Relaxed point defects in SnGaSbO6 (P42nm)

Each is one defect in a periodic cell, named by the atoms that it adds and removes. Nearby atoms may have rearranged, and its site needn't be the most stable one. Unless it was free, the lattice is the bulk crystal's, which may come from another functional.

O in place of one Ga atom (Ga9O61Sb10Sn10, charge -3), loosely relaxed in r2SCAN:
90
Lattice="0 4.6558 9.2856 9.3116 4.6558 0 -4.6558 9.3116 0" pbc="T T T"
O 1.426 1.457 0.025
O 3.197 3.205 0.028
Sn 0.018 4.646 0.02
Sn 4.659 4.666 0.023
O 5.981 6.237 0.007
Sn -4.562 9.186 0.028
Sn 0.01 9.293 0.013
O 1.44 10.733 0.02
O 7.92 5.07 1.226
Sb -2.316 6.983 1.546
O -3.626 8.337 1.524
Sb 2.326 2.314 1.592
O 5.558 3.707 1.568
O 0.933 3.769 1.618
O -0.887 5.601 1.579
O 3.73 5.578 1.598
Sb 2.338 6.981 1.551
Sb 6.954 7.063 1.571
O 0.929 8.362 1.59
O 5.538 8.418 1.585
O -0.906 10.214 1.57
O 3.724 10.172 1.584
Sb 2.36 11.633 1.562
O 8.603 6.147 2.035
O 6.026 6.105 3.047
O 1.37 10.667 3.048
O 3.23 12.463 3.046
O 3.302 3.296 3.061
Ga -0.024 4.678 3.119
Ga 4.696 4.654 3.094
O 1.418 6.062 3.061
O -1.345 7.866 3.056
O 3.256 7.895 3.06
O 7.74 8.149 3.125
Ga -0.016 9.307 3.097
Ga 4.67 9.327 3.104
O -3.121 10.729 3.071
O 6.103 10.68 3.058
Sn -2.335 11.626 4.642
Sn 2.361 11.642 4.624
O 0.865 3.795 4.666
O 3.783 5.537 4.655
O -0.837 5.611 4.679
Sn 2.342 6.976 4.666
Sn 7.027 6.972 4.655
O 0.901 8.413 4.66
O 5.505 8.38 4.668
O -0.857 10.172 4.674
O 3.785 10.151 4.673
Sn 6.97 11.669 4.661
O 5.577 13.029 4.742
O 0.9 13.105 4.659
O 3.743 14.902 4.766
Sb 4.666 13.954 6.118
Sb -0.018 4.676 6.21
Sb 0.023 9.296 6.196
Sb 4.68 9.28 6.205
O -3.211 10.714 6.249
O 1.423 10.706 6.221
O 3.247 12.526 6.242
O -1.38 12.552 6.218
Sb 0.008 13.966 6.191
O 1.425 6.057 6.253
O -1.353 7.873 6.274
O 3.254 7.885 6.265
O 7.864 7.963 6.265
O 6.113 10.648 6.261
O 1.356 15.408 6.256
O 0.951 8.39 7.708
O 5.578 8.372 7.733
O -0.874 10.23 7.693
O 3.732 10.205 7.692
O 8.425 10.223 7.736
Ga -2.297 11.609 7.72
Ga 2.345 11.633 7.719
O -3.689 13.026 7.652
O 0.936 13.042 7.687
O 5.576 13.042 7.675
O 3.727 14.85 7.667
O -0.933 14.865 7.704
Ga 2.334 16.248 7.737
Ga 2.325 6.964 7.77
Ga 6.981 11.629 7.753
O 3.277 17.006 9.231
O -1.473 7.902 9.278
O 1.47 10.75 9.284
O -1.381 12.464 9.253
O 3.205 12.507 9.282
Sn 4.653 13.973 9.257
O 6.157 15.363 9.264

O in place of one Ga atom (Ga9O61Sb10Sn10, charge -2, atomic moments summing to 0.9 μB), loosely relaxed in r2SCAN:
90
Lattice="0 4.6558 9.2856 9.3116 4.6558 0 -4.6558 9.3116 0" pbc="T T T"
Sn 4.679 9.29 0.017
O 1.415 10.772 0.017
Sn 9.28 4.692 0.078
O -3.679 8.265 1.347
Sb 2.33 2.345 1.543
O 0.932 3.782 1.55
O 8.329 5.652 1.507
Sb -2.325 6.979 1.503
Sb 2.32 6.989 1.533
Sb 6.995 6.979 1.531
O 5.562 3.76 1.564
O -0.908 5.58 1.593
O 3.72 5.598 1.573
O 0.924 8.384 1.574
O 5.569 8.378 1.603
O -0.943 10.206 1.566
O 3.732 10.211 1.573
Sb 2.326 11.652 1.557
O 3.301 3.299 3.031
O 1.405 6.061 3.039
O 6.022 6.102 3.045
O -1.357 7.853 3.039
O 3.238 7.912 3.043
O 7.88 7.944 3.047
O 1.35 10.688 3.037
O 6.089 10.697 3.044
O -3.22 10.845 3.023
O 3.189 12.506 3.031
Ga 0.017 4.619 3.078
Ga 4.679 4.676 3.078
Ga -0.019 9.309 3.072
Ga 4.655 9.322 3.085
O 5.434 13.42 3.54
O -0.83 5.5 4.648
O 3.769 5.553 4.641
Sn -2.244 6.901 4.629
Sn 2.322 6.98 4.641
Sn 6.988 6.978 4.644
O 0.872 8.417 4.633
O 5.528 8.432 4.643
O -0.904 10.165 4.634
O 3.771 10.188 4.642
Sn -2.331 11.646 4.615
Sn 2.326 11.667 4.614
O 0.894 3.795 4.662
O 0.871 13.115 4.65
O 3.706 14.884 4.761
O 5.535 12.945 4.854
Sb 0.013 4.641 6.226
O 1.404 6.069 6.231
O -1.393 7.888 6.213
O 3.238 7.907 6.227
Sb 0.003 9.311 6.165
Sb 4.647 9.314 6.177
O -3.261 10.72 6.218
O 1.401 10.722 6.197
O 6.083 10.69 6.217
O -1.41 12.564 6.21
O 3.216 12.568 6.242
Sb -0.012 13.982 6.18
Sb 4.536 14.07 6.233
O 7.875 7.94 6.252
O 1.357 15.418 6.258
O -0.911 10.241 7.642
O 5.521 13.059 7.645
Ga 2.313 6.986 7.737
O 0.923 8.406 7.677
O 5.549 8.405 7.688
O 3.713 10.236 7.669
O 8.394 10.252 7.691
Ga -2.34 11.639 7.714
Ga 2.313 11.643 7.713
Ga 6.963 11.657 7.715
O -3.736 13.044 7.706
O 0.923 13.063 7.674
O -0.944 14.881 7.687
O 3.691 14.932 7.777
Ga 2.292 16.33 7.758
O -1.512 7.937 9.243
O 6.032 10.831 9.247
O -1.356 12.438 9.237
O 6.196 15.3 9.24
O 1.449 6.139 9.272
O 3.215 7.874 9.276
Sn -0.029 9.334 9.27
Sn 4.648 9.337 9.283
O 1.44 10.77 9.265
O 3.201 12.518 9.274
Sn -0.008 13.962 9.283
O 3.155 17.2 9.279

O in place of one Sb atom (Ga10O61Sb9Sn10, charge +1, atomic moments summing to 1.6 μB), loosely relaxed in r2SCAN:
90
Lattice="0 4.6558 9.2856 9.3116 4.6558 0 -4.6558 9.3116 0" pbc="T T T"
O -1.447 3.179 0.011
Sn -0.018 4.639 0.005
Sn 4.65 4.662 0.018
O 1.427 6.094 0.02
O 6.145 6.051 0.031
O 3.199 7.835 0
O -1.428 7.853 0.032
Sn -4.646 9.301 0.009
Sn 0.012 9.314 0.011
O 1.459 10.764 0.009
O 3.188 12.545 0.016
Sb 2.337 2.329 1.509
O 0.919 3.724 1.582
O 5.567 3.725 1.594
O -0.937 5.546 1.588
O 3.755 5.597 1.6
O 8.423 5.578 1.608
Sb -2.326 6.955 1.562
Sb 2.333 6.986 1.559
Sb 6.989 6.969 1.571
O -3.728 8.356 1.56
O 0.935 8.393 1.584
O 5.572 8.368 1.592
O -0.907 10.239 1.579
O 3.743 10.236 1.586
Sb 2.333 11.648 1.566
O 3.27 3.265 3.003
O 1.405 6.062 3.044
O -1.388 7.876 3.04
O -3.213 10.707 3.007
Ga 0.005 4.658 3.084
Ga 4.672 4.658 3.092
O 6.118 6.024 3.098
O 3.252 7.91 3.059
O 7.912 7.891 3.072
Ga -0.004 9.295 3.081
Ga 4.652 9.31 3.082
O 1.401 10.711 3.057
O 6.064 10.693 3.052
O 3.22 12.591 3.066
Ga 4.712 13.93 3.061
O 5.472 12.954 4.493
O 0.902 3.792 4.622
O 3.758 5.51 4.641
Sn 2.321 6.986 4.645
O 0.865 8.426 4.638
O 5.52 8.448 4.649
O -0.918 10.168 4.639
Sn -2.295 11.67 4.57
O -0.882 5.518 4.652
Sn 6.971 7.024 4.684
O 3.776 10.209 4.66
Sn 2.317 11.624 4.657
Sn 6.984 11.635 4.668
O 0.883 13.081 4.674
O 4.013 14.994 4.674
O 4.791 14.567 5.815
O -3.453 10.774 6.069
Sb 0.027 4.643 6.176
O 1.413 6.055 6.231
O -1.405 7.878 6.246
O 3.242 7.905 6.229
Sb -0.03 9.291 6.178
Sb 4.641 9.319 6.191
O 1.36 10.697 6.233
O -1.447 12.516 6.23
Sb -0.019 13.971 6.188
O 1.387 15.386 6.221
O 7.916 7.903 6.259
O 6.063 10.707 6.258
O 3.287 12.467 6.33
Ga 2.319 6.99 7.721
O 0.903 8.394 7.689
O 5.551 8.399 7.695
O -0.985 10.214 7.675
O 3.731 10.25 7.69
O 8.42 10.208 7.687
O -3.726 13.008 7.685
O 0.904 13.036 7.677
O -0.934 14.871 7.692
Ga 2.282 16.35 7.746
Ga 2.257 11.587 7.766
Ga 7.029 11.552 7.752
Ga -2.279 11.692 7.796
O 5.729 13.043 7.776
O 3.484 14.808 7.812
O 1.458 6.093 9.264
O 3.202 7.875 9.262
Sn 4.642 13.946 9.271
O 6.107 15.4 9.263

O in place of one Sb atom (Ga10O61Sb9Sn10, charge -1, atomic moments summing to 1.7 μB), loosely relaxed in r2SCAN:
90
Lattice="0 4.6558 9.2856 9.3116 4.6558 0 -4.6558 9.3116 0" pbc="T T T"
O 1.458 1.458 0.008
O -1.375 3.157 0.049
O 3.205 3.218 0.009
Sn 0.007 4.656 0.007
Sn 4.641 4.677 0.024
O 6.148 6.042 0.046
O 3.2 7.882 0.004
Sn 4.777 9.193 0.021
O 6.083 10.776 0.012
Sb -2.33 7.001 1.544
Sb 2.319 7.003 1.543
O 3.76 10.195 1.538
Sb 2.336 11.596 1.528
Sb 2.332 2.342 1.558
O 5.564 3.695 1.579
O 0.937 3.757 1.599
O -0.925 5.588 1.579
O 3.717 5.583 1.6
O 8.408 5.561 1.577
Sb 7.014 6.956 1.567
O -3.731 8.398 1.572
O 0.922 8.415 1.579
O -0.906 10.253 1.585
O 5.608 8.359 1.655
O 1.397 6.081 3.043
O 6.033 6.063 3.036
O -1.376 7.902 3.033
O 3.244 7.917 3.043
O 7.9 7.933 3.046
O -3.24 10.713 3.034
O 6.065 10.724 3.048
O 3.261 12.534 2.989
O 3.235 3.247 3.075
Ga 4.649 4.639 3.09
Ga -0.01 4.674 3.087
Ga 0.01 9.333 3.094
Ga 4.658 9.317 3.093
O 1.43 10.721 3.061
Ga 4.646 13.984 3.103
O 5.446 12.946 4.49
O 3.669 14.846 4.452
O 0.871 3.802 4.632
O -0.888 5.538 4.646
O 3.78 5.557 4.644
Sn 2.329 6.997 4.648
Sn 6.987 6.973 4.65
O 0.88 8.436 4.637
O -0.893 10.183 4.637
O 3.77 10.203 4.627
O 0.867 13.107 4.633
Sn -2.315 7.01 4.665
O 5.524 8.429 4.659
Sn -2.386 11.604 4.678
Sn 2.382 11.729 4.659
Sb -0.002 4.659 6.185
O 1.403 6.071 6.229
O -1.366 7.895 6.228
O 3.245 7.927 6.229
O 7.901 7.899 6.248
Sb 0.006 9.326 6.182
Sb 4.638 9.354 6.18
O 1.406 10.721 6.204
O 6.088 10.694 6.231
O -1.408 12.575 6.223
Sb -0.009 13.97 6.186
O -3.265 10.745 6.264
O 3.201 12.566 6.29
O 1.402 15.381 6.255
O 4.262 14.314 6.574
O 3.754 14.855 7.642
Ga 2.322 6.997 7.734
O 0.932 8.397 7.689
O 5.533 8.426 7.694
O -0.906 10.235 7.696
O 3.725 10.239 7.702
O 8.387 10.234 7.688
Ga -2.356 11.601 7.713
Ga 6.991 11.636 7.748
Ga 2.331 11.665 7.719
O -3.733 13.065 7.688
O 0.89 13.053 7.698
O -0.928 14.916 7.684
Ga 2.219 16.404 7.718
O 5.727 12.981 7.857
O 1.465 15.396 9.246
Sn 0.003 4.656 9.284
O 1.451 10.774 9.284
O -1.462 12.517 9.274
Sn -0.026 13.968 9.282
O 3.213 17.141 9.253

O in place of one Sb atom (Ga10O61Sb9Sn10, charge -3), loosely relaxed in r2SCAN:
90
Lattice="0 4.6558 9.2856 9.3116 4.6558 0 -4.6558 9.3116 0" pbc="T T T"
O 1.459 1.445 0.014
O -1.383 3.156 0.05
O 3.203 3.198 0.003
Sn -0.006 4.648 0.005
Sn 4.67 4.635 0.009
O 6.159 6.006 0.045
O -1.457 7.899 0.023
Sn -0.004 9.324 0.002
O 6.146 10.761 0.024
O 3.148 12.561 0.024
Sn 4.637 13.973 0.034
Sb 2.323 6.984 1.519
O 3.765 10.184 1.506
Sb 2.327 2.345 1.559
O 5.533 3.654 1.592
O 0.936 3.76 1.599
O 3.701 5.544 1.571
O -0.893 5.603 1.573
O 8.41 5.575 1.602
Sb -2.336 6.985 1.567
Sb 6.997 6.954 1.564
O 5.579 8.349 1.576
O -3.731 8.385 1.576
O 0.928 8.404 1.579
O -0.895 10.266 1.59
Sb 2.341 11.575 1.554
O 1.409 6.06 3.038
O 5.966 6.081 3.003
O -1.353 7.884 3.013
O 3.242 7.893 3.027
O 7.864 7.966 3.029
Ga 4.677 9.287 3.05
O -3.254 10.741 3.028
O 6.097 10.654 3.029
O 3.26 12.497 2.998
O 3.218 3.253 3.086
Ga 4.645 4.635 3.086
Ga -0.039 4.679 3.097
Ga 0.001 9.32 3.1
O 1.426 10.694 3.085
Ga 4.655 13.931 3.196
O 3.609 14.809 4.422
O 5.585 13.108 4.538
O -0.883 5.595 4.634
Sn 7 6.924 4.635
Sn 2.323 6.991 4.639
O 0.861 8.414 4.629
O 5.506 8.357 4.636
O 3.789 10.153 4.611
O 0.835 13.072 4.626
O 0.829 3.77 4.664
O 3.764 5.537 4.655
O -0.945 10.164 4.654
Sn -2.413 11.593 4.675
Sn 2.42 11.723 4.7
Sn 6.906 11.722 4.664
Sb -0.056 4.7 6.189
O 1.399 6.062 6.226
O -1.337 7.845 6.246
O 3.234 7.904 6.226
O 7.82 7.997 6.217
Sb -0.021 9.294 6.188
Sb 4.667 9.307 6.165
O 6.12 10.625 6.226
O 1.361 10.66 6.2
O -1.441 12.555 6.227
Sb 0.01 13.951 6.183
O 3.161 12.524 6.305
O 1.408 15.361 6.272
O -3.25 10.707 6.384
O 4.551 14.984 6.431
Ga 2.317 6.984 7.732
O 5.538 8.348 7.689
O 0.923 8.377 7.705
O -0.929 10.234 7.701
O 3.736 10.174 7.698
O 8.389 10.254 7.72
Ga 2.351 11.632 7.684
O 0.843 13.009 7.706
O -3.763 13.075 7.691
O -0.94 14.891 7.682
O 3.954 15.184 7.743
Ga 2.32 16.363 7.72
Ga -2.318 11.686 7.791
Ga 6.953 11.653 7.751
O 5.671 12.926 7.771
Sn 4.757 13.862 9.175
O 1.446 10.753 9.267
O 3.177 12.528 9.274
O 1.487 15.38 9.252

O in place of one Sb atom (Ga10O61Sb9Sn10, charge -5), loosely relaxed in r2SCAN:
90
Lattice="0 4.6558 9.2856 9.3116 4.6558 0 -4.6558 9.3116 0" pbc="T T T"
O 1.456 1.46 0.041
O 3.226 3.179 0.046
Sn 0.032 4.619 0.022
Sn 4.707 4.601 0.035
Sn 9.269 4.679 0.04
O 1.454 6.086 0.006
O -1.421 7.85 0.006
O 3.232 7.789 0.004
Sn -0.012 9.307 0.014
O 1.319 10.823 0.049
O 6.143 10.769 0.022
O -1.342 3.135 0.076
O 6.17 5.995 0.067
O 3.118 12.605 0.079
Sb 2.353 6.971 1.529
O -3.682 8.396 1.541
O 5.595 8.392 1.529
O 3.718 10.122 1.52
Sb 2.336 2.324 1.602
O 0.967 3.761 1.626
O 3.708 5.51 1.597
O -0.889 5.561 1.59
O 8.405 5.58 1.622
Sb -2.314 6.96 1.551
Sb 6.977 6.977 1.575
O 0.964 8.406 1.584
O -0.931 10.21 1.619
Sb 2.334 11.537 1.557
O 5.568 3.686 1.66
O 1.414 6.071 3.043
O 5.95 6.149 3.044
O -1.318 7.854 3
O 3.27 7.87 3.041
Ga 4.682 9.29 3.018
O -3.286 10.731 3.043
O 6.098 10.666 3.023
O 3.358 12.369 2.956
O 3.221 3.21 3.131
Ga 4.646 4.627 3.116
Ga -0.012 4.671 3.12
O 7.904 7.926 3.056
Ga 0.035 9.315 3.115
O 1.423 10.703 3.111
Ga 4.742 13.847 3.129
O 3.321 14.339 4.249
O 5.637 13.104 4.515
O 3.773 5.534 4.648
O -0.874 5.6 4.642
O 0.893 8.401 4.645
O 5.535 8.397 4.628
O -0.89 10.146 4.629
O 3.796 10.139 4.622
O 0.87 13.077 4.63
O 0.88 3.835 4.667
Sn 2.342 6.978 4.653
Sn 7.027 6.963 4.68
Sn -2.455 11.525 4.749
Sn 6.938 11.718 4.659
Sn 2.483 11.769 4.703
O 4.066 15.324 5.128
Sb -0.035 4.689 6.209
O 1.409 6.073 6.241
O -1.312 7.853 6.24
O 3.267 7.887 6.232
Sb -0.002 9.313 6.195
Sb 4.687 9.307 6.179
O 6.122 10.649 6.227
O 1.387 10.668 6.202
O -1.361 12.609 6.227
Sb 0.03 13.959 6.198
O 1.346 15.412 6.229
O 7.774 8.109 6.287
O 3.234 12.458 6.339
O -3.112 10.748 6.381
O 5.562 8.338 7.699
O 0.965 8.366 7.706
O 3.747 10.132 7.727
O -0.85 10.217 7.743
O 8.41 10.309 7.724
Ga -2.33 11.637 7.737
Ga 2.375 11.62 7.701
O 0.91 13.05 7.727
O -3.75 13.12 7.726
O -0.936 14.897 7.707
Ga 2.339 6.976 7.756
Ga 6.969 11.666 7.765
O 5.71 12.918 7.805
Ga 2.373 16.291 7.756
O 3.611 15.019 7.865
Sn 4.675 13.95 9.046

O in place of one Sb atom (Ga10O61Sb9Sn10, charge -2, atomic moments summing to 0.9 μB), loosely relaxed in r2SCAN:
90
Lattice="0 4.6558 9.2856 9.3116 4.6558 0 -4.6558 9.3116 0" pbc="T T T"
O 1.452 1.455 0.007
Sn 4.662 4.648 0.013
Sn -0.006 4.655 0.003
O -1.455 7.886 0.023
O 6.125 10.767 0.025
Sn 4.644 13.975 0.032
O -1.374 3.15 0.056
O 6.161 6.011 0.054
Sb 2.323 2.349 1.547
Sb 2.318 6.99 1.523
O 3.766 10.191 1.514
Sb 2.341 11.587 1.545
O 5.553 3.671 1.581
O 0.936 3.765 1.594
O -0.907 5.591 1.577
O 3.72 5.569 1.582
O 8.407 5.551 1.622
Sb -2.332 6.985 1.572
Sb 7.012 6.951 1.565
O 5.586 8.337 1.606
O -3.728 8.381 1.569
O 0.924 8.408 1.576
O -0.901 10.267 1.581
O 1.403 6.07 3.038
O 6.026 6.051 3.039
O -1.357 7.887 3.02
O 3.242 7.901 3.031
O 7.879 7.944 3.046
O -3.254 10.741 3.015
O 6.086 10.665 3.034
O 3.246 12.518 3.012
O 3.232 3.26 3.063
Ga 4.65 4.639 3.085
Ga -0.032 4.682 3.096
Ga -0.002 9.324 3.092
Ga 4.67 9.297 3.063
O 1.424 10.703 3.073
Ga 4.691 13.902 3.181
O 5.59 13.123 4.547
O 3.678 14.877 4.452
O -0.897 5.577 4.642
Sn 2.317 7.001 4.637
O 0.853 8.426 4.628
O 5.504 8.389 4.647
O 3.78 10.162 4.612
Sn -2.398 11.611 4.633
O 0.823 13.074 4.631
O 0.848 3.786 4.652
O 3.759 5.538 4.656
Sn 6.973 6.972 4.652
O -0.953 10.168 4.651
Sn 2.392 11.704 4.703
Sn 6.903 11.721 4.66
Sb -0.032 4.695 6.188
O 1.396 6.076 6.223
O -1.36 7.855 6.245
O 3.233 7.913 6.224
O 7.873 7.945 6.228
Sb -0.031 9.298 6.19
Sb 4.645 9.333 6.177
O 6.103 10.648 6.229
O 1.347 10.664 6.205
O -1.471 12.529 6.223
Sb -0.012 13.949 6.188
O -3.379 10.805 6.346
O 3.146 12.532 6.292
O 1.405 15.363 6.26
O 4.67 14.669 6.468
O 3.974 15.079 7.63
Ga 2.311 6.995 7.727
O 0.914 8.384 7.701
O 5.544 8.372 7.685
O -0.961 10.228 7.699
O 3.73 10.194 7.707
O 8.381 10.24 7.712
Ga 2.346 11.65 7.681
O 0.832 13.012 7.698
O -3.744 13.09 7.699
O -0.95 14.893 7.678
Ga 2.291 16.369 7.71
Ga 6.964 11.644 7.756
Ga -2.325 11.68 7.799
O 5.688 12.929 7.826
Sn 4.758 13.861 9.225
O 1.497 15.377 9.239
O 3.203 7.862 9.282
O 1.447 10.763 9.267
O 3.177 12.54 9.277
Sn -0.009 13.981 9.284
O 3.194 17.166 9.277

O in place of one Sb atom (Ga10O61Sb9Sn10, charge -4, atomic moments summing to 0.9 μB), loosely relaxed in r2SCAN:
90
Lattice="0 4.6558 9.2856 9.3116 4.6558 0 -4.6558 9.3116 0" pbc="T T T"
O 1.466 1.437 0.032
O 3.21 3.191 0.035
Sn 0.033 4.616 0.02
Sn 4.697 4.609 0.034
Sn 9.27 4.682 0.031
O 1.467 6.074 0.002
O 3.197 7.836 0.005
O -1.435 7.854 0.001
Sn -0.006 9.305 0.014
O 6.16 10.738 0.012
O -1.353 3.133 0.082
O 6.192 5.97 0.081
O 1.358 10.802 0.058
O 3.107 12.623 0.084
Sb -2.311 6.94 1.543
Sb 2.347 6.971 1.526
O -3.716 8.343 1.521
O 5.573 8.363 1.547
O 3.743 10.193 1.533
Sb 2.342 2.318 1.588
O 0.952 3.736 1.628
O 3.733 5.539 1.602
O -0.881 5.552 1.595
Sb 6.981 6.973 1.581
O 0.94 8.383 1.587
O -0.912 10.219 1.61
Sb 2.332 11.58 1.574
O 5.534 3.671 1.655
O 8.426 5.576 1.655
O 1.424 6.057 3.043
O -1.347 7.855 3.001
O 3.251 7.885 3.036
Ga 4.665 9.294 3.012
O 6.101 10.649 3.021
O -3.239 10.685 3.02
O 3.255 12.496 3.031
O 3.218 3.217 3.122
Ga 4.639 4.621 3.118
Ga 0 4.669 3.122
O 6.031 6.076 3.074
O 7.9 7.913 3.094
Ga 0.016 9.288 3.106
O 1.425 10.683 3.102
Ga 4.763 13.797 3.091
O 3.549 14.6 4.44
O 5.602 13.082 4.513
O -0.874 5.593 4.641
O 0.875 8.387 4.646
O 5.486 8.4 4.625
O -0.878 10.144 4.628
O 3.784 10.137 4.615
O 0.88 13.087 4.633
O 0.894 3.83 4.671
O 3.787 5.547 4.651
Sn 2.338 6.979 4.651
Sn 6.956 7.016 4.697
Sn -2.425 11.523 4.725
Sn 2.394 11.659 4.716
Sn 6.917 11.7 4.657
O 4.396 15.563 5.013
Sb -0.036 4.688 6.204
O 1.412 6.061 6.239
O -1.347 7.842 6.24
O 3.249 7.898 6.236
Sb -0.027 9.283 6.202
Sb 4.664 9.315 6.186
O 1.368 10.633 6.225
O 6.115 10.631 6.224
O -1.374 12.598 6.225
Sb 0.025 13.95 6.196
O 1.378 15.391 6.232
O 7.75 8.094 6.261
O 3.185 12.473 6.283
O -3.089 10.698 6.359
Ga 2.333 6.97 7.75
O 0.939 8.34 7.708
O 5.545 8.33 7.699
O -0.868 10.206 7.741
O 3.748 10.162 7.73
O 8.402 10.296 7.717
Ga -2.336 11.634 7.734
Ga 2.381 11.649 7.698
O 0.902 13.043 7.723
O -3.772 13.087 7.711
O -0.92 14.903 7.699
Ga 6.95 11.66 7.771
O 5.656 12.876 7.813
O 3.657 15.055 7.803
Ga 2.363 16.288 7.78
Sn 4.662 13.965 9.041

O in place of one Sn atom (Ga10O61Sb10Sn9, charge -2), loosely relaxed in r2SCAN:
90
Lattice="0 4.6558 9.2856 9.3116 4.6558 0 -4.6558 9.3116 0" pbc="T T T"
O -1.462 3.198 0.007
Sn -0.012 4.661 0.008
O 1.467 6.114 0.006
O -1.376 7.83 0.002
O 3.225 7.883 0.002
O 3.173 12.66 0.101
O 8.446 4.779 0.273
Sb 2.293 2.289 1.486
Sb -2.331 7.004 1.543
Sb 2.344 6.999 1.546
Sb 6.918 6.99 1.505
O 5.583 3.744 1.605
O 0.935 3.773 1.593
O 8.249 5.366 1.569
O -0.91 5.578 1.599
O 3.753 5.601 1.587
O 0.969 8.429 1.578
O 5.543 8.388 1.584
O -0.866 10.247 1.593
O 3.751 10.257 1.581
Sb 2.327 11.643 1.599
O -3.681 8.304 1.654
O 3.236 3.237 3.004
O 1.427 6.089 3.048
O 6.048 6.062 3.036
O 7.939 7.82 2.988
O -3.266 10.711 3.029
Ga 4.798 13.834 3.039
Ga 4.63 4.639 3.084
Ga 0.02 4.658 3.103
O -1.33 7.866 3.07
O 3.261 7.923 3.051
Ga 0.003 9.298 3.094
Ga 4.672 9.325 3.097
O 6.123 10.636 3.068
O 1.414 10.71 3.07
O 3.257 12.54 3.082
O 0.882 3.772 4.638
O -0.838 5.489 4.64
O 3.793 5.538 4.631
Sn -2.268 6.926 4.648
Sn 7.021 6.955 4.63
O 5.538 8.402 4.638
O -0.846 10.232 4.618
O 3.762 10.168 4.642
Sn -2.337 11.655 4.623
O 5.556 13.018 4.648
O 0.896 13.096 4.63
O 3.813 14.804 4.598
Sn 2.342 7 4.663
O 0.9 8.461 4.662
Sn 2.338 11.641 4.672
O 1.467 6.057 6.215
O 7.893 7.887 6.204
O -1.456 7.999 6.187
Sb -0.02 9.344 6.191
Sb 4.665 9.298 6.183
O -3.184 10.649 6.185
O 1.409 10.741 6.243
O 6.002 10.741 6.195
O -1.347 12.543 6.196
O 3.256 12.576 6.238
Sb 0.013 13.968 6.183
Sb 4.695 13.957 6.161
O 1.427 15.359 6.213
Sb 0.04 4.641 6.295
O 3.263 7.906 6.251
O -0.958 5.702 7.477
O -3.717 12.951 7.615
O 0.911 8.422 7.678
O 5.605 8.4 7.686
O 3.738 10.238 7.679
O -0.917 10.267 7.695
Ga 2.346 11.647 7.744
Ga 7.021 11.615 7.695
Ga -2.362 11.7 7.732
O 5.574 13.029 7.684
O 0.958 13.066 7.693
O -0.877 14.904 7.683
O 3.762 14.922 7.672
Ga 2.355 16.335 7.693
Ga 2.259 6.935 7.773
O 1.453 6.136 9.282
O 3.247 7.887 9.279
Sn 4.655 9.309 9.283
O 6.052 10.788 9.259
Sn 0.005 13.98 9.284
Sn 4.675 14 9.268
O 6.176 15.356 9.283
O 1.53 15.457 9.277

O in place of one Sn atom (Ga10O61Sb10Sn9, charge -4), loosely relaxed in r2SCAN:
90
Lattice="0 4.6558 9.2856 9.3116 4.6558 0 -4.6558 9.3116 0" pbc="T T T"
Sn 4.704 4.649 0.001
O 8.677 6.152 1.009
Sb 2.274 2.274 1.464
Sb -2.337 7.011 1.529
Sb 2.336 6.978 1.526
Sb 7.009 7.004 1.504
Sb 2.409 11.67 1.482
O 5.588 3.731 1.607
O 0.926 3.777 1.565
O -0.901 5.605 1.611
O 3.735 5.581 1.571
O -3.648 8.342 1.609
O 0.937 8.369 1.571
O 5.56 8.37 1.586
O -0.914 10.204 1.601
O 3.744 10.165 1.571
O 8.05 5.134 1.935
O 3.226 3.235 2.986
O 1.424 6.058 3.041
O 5.971 6.157 3.043
O 3.25 7.884 3.047
O -3.272 10.714 3.028
O 1.417 10.703 2.987
Ga 4.788 13.813 3.018
Ga 0.009 4.646 3.12
Ga 4.652 4.65 3.062
O -1.333 7.864 3.072
O 7.901 7.913 3.053
Ga 0.017 9.31 3.068
Ga 4.676 9.287 3.078
O 6.104 10.647 3.056
O 3.329 12.391 3.089
O 3.784 5.511 4.626
Sn -2.279 6.922 4.636
Sn 7.016 6.944 4.635
O 5.542 8.403 4.648
O 0.91 8.454 4.641
O 3.749 10.112 4.634
O -0.843 10.225 4.605
Sn 2.316 11.579 4.614
Sn -2.347 11.653 4.606
O 5.567 13.026 4.631
O 0.917 13.089 4.598
O 3.796 14.795 4.637
O 0.883 3.785 4.659
O -0.835 5.507 4.669
Sn 2.332 6.967 4.654
O 1.431 6.08 6.217
O 3.259 7.89 6.236
O 7.9 7.867 6.211
O -1.441 7.977 6.177
Sb -0.015 9.328 6.171
Sb 4.666 9.29 6.18
O -3.192 10.631 6.172
O 1.416 10.709 6.214
O 6.005 10.735 6.186
O -1.33 12.521 6.161
O 3.247 12.522 6.189
Sb 0.038 13.943 6.162
Sb 4.671 13.927 6.152
O 1.429 15.35 6.221
Sb 0.009 4.644 6.345
O -0.891 10.298 7.648
O 8.326 10.314 7.574
O -3.66 12.964 7.599
O 5.544 12.987 7.646
O -0.881 14.867 7.634
Ga 2.31 6.955 7.748
O 0.903 8.414 7.675
O 5.586 8.382 7.668
O 3.74 10.224 7.676
Ga 2.353 11.636 7.716
Ga 7.034 11.613 7.715
Ga -2.355 11.677 7.702
O 0.949 13.025 7.672
O 3.75 14.837 7.657
Ga 2.395 16.313 7.76
O 1.595 6.065 9.215
O -1.649 8.113 9.2
O 3.215 17.113 9.249
O 3.258 7.909 9.279
Sn -0.043 9.336 9.279
O 1.457 10.756 9.267
O 6.067 10.802 9.277
O -1.361 12.448 9.262
O 3.228 12.506 9.27
Sn -0.026 13.968 9.276
Sn 4.702 13.964 9.264
O 1.418 15.374 9.281
O 6.176 15.355 9.264
